Relaxed surfaces of PtSe2 (P-3m1)

Miller indices refer to the conventional cell with roughly a = 3.7 Å, c = 5.1 Å. A slab's termination, or an adsorbate's site, needn't be the most stable one. Unless it was free, the lattice is the bulk crystal's, which may come from another functional.

A (0001) slab with OH added as an adsorbate (HOPt6Se12), relaxed in RPBE with the first 9 atoms held:
20
Lattice="0 6.4593 0 -5.5939 3.2296 0 0 0 22.1288" pbc="T T F"
Se -1.865 1.077 4.457
Se -3.729 4.306 4.457
Se 0 4.306 4.457
Pt 0 0 5.793
Pt -1.865 3.23 5.793
Pt -3.729 6.459 5.793
Se -3.729 2.153 7.129
Se 0 2.153 7.129
Se -1.865 5.383 7.129
Se -1.811 1.144 12.429
Se -3.783 4.373 12.429
Se 0 4.311 12.48
Pt 0 0.012 13.813
Pt -1.904 3.273 13.799
Pt -3.69 6.502 13.799
Se -3.733 2.175 15.142
Se 0 2.167 15.103
Se -1.861 5.405 15.142
O 0 1.688 16.984
H 0 2.541 17.461
